Relaxed crystal structures

La2Pd15Au2 (R-3m), relaxed in r2SCAN:
{"group": "R-3m", "cell": {"a": 9.161, "c": 13.608}, "sites": [["La", "6c", 0, 0, 0.3397], ["Pd", "9d", 0.5, 0, 0.5], ["Pd", "18f", 0.3038, 0, 0], ["Pd", "18h", 0.1642, 0.8358, 0.4876], ["Au", "6c", 0, 0, 0.101]]}

DyTh3Pd12 (P4/mmm), relaxed in r2SCAN:
{"group": "P4/mmm", "cell": {"a": 4.169, "c": 16.614}, "sites": [["Dy", "1a", 0, 0, 0], ["Th", "1b", 0, 0, 0.5], ["Th", "2g", 0, 0, 0.2442], ["Pd", "1c", 0.5, 0.5, 0], ["Pd", "1d", 0.5, 0.5, 0.5], ["Pd", "2h", 0.5, 0.5, 0.2491], ["Pd", "4i", 0, 0.5, 0.1226], ["Pd", "4i", 0, 0.5, 0.374]]}

DyTh3Pd12 (P-3m1), relaxed in r2SCAN:
{"group": "P-3m1", "cell": {"a": 5.87, "c": 9.69}, "sites": [["Dy", "1a", 0, 0, 0], ["Th", "1b", 0, 0, 0.5], ["Th", "2d", "1/3", "2/3", 0.2448], ["Pd", "3e", 0.5, 0, 0], ["Pd", "3f", 0.5, 0, 0.5], ["Pd", "6i", 0.8255, 0.1745, 0.2488]]}

TbPd2Si2 (I4/mmm), relaxed in r2SCAN:
{"group": "I4/mmm", "cell": {"a": 4.141, "c": 9.904}, "sites": [["Tb", "2a", 0, 0, 0], ["Pd", "4d", 0, 0.5, 0.25], ["Si", "4e", 0, 0, 0.3827]]}

Pd3Te8 (R-3), relaxed in r2SCAN:
{"group": "R-3", "cell": {"a": 9.518, "c": 10.787}, "sites": [["Pd", "9d", 0.5, 0, 0.5], ["Te", "6c", 0, 0, 0.1304], ["Te", "18f", -0.0027, 0.2422, 0.6005]]}

Pd13Te3 (Fd-3m), relaxed in r2SCAN:
{"group": "Fd-3m", "origin": 2, "cell": {"a": 12.788}, "sites": [["Pd", "8a", 0.125, 0.125, 0.125], ["Pd", "16d", 0.5, 0.5, 0.5], ["Pd", "32e", 0.2605, 0.2605, 0.2605], ["Pd", "48f", 0.3623, 0.125, 0.125], ["Te", "8b", 0.375, 0.375, 0.375], ["Te", "16c", 0, 0, 0]]}
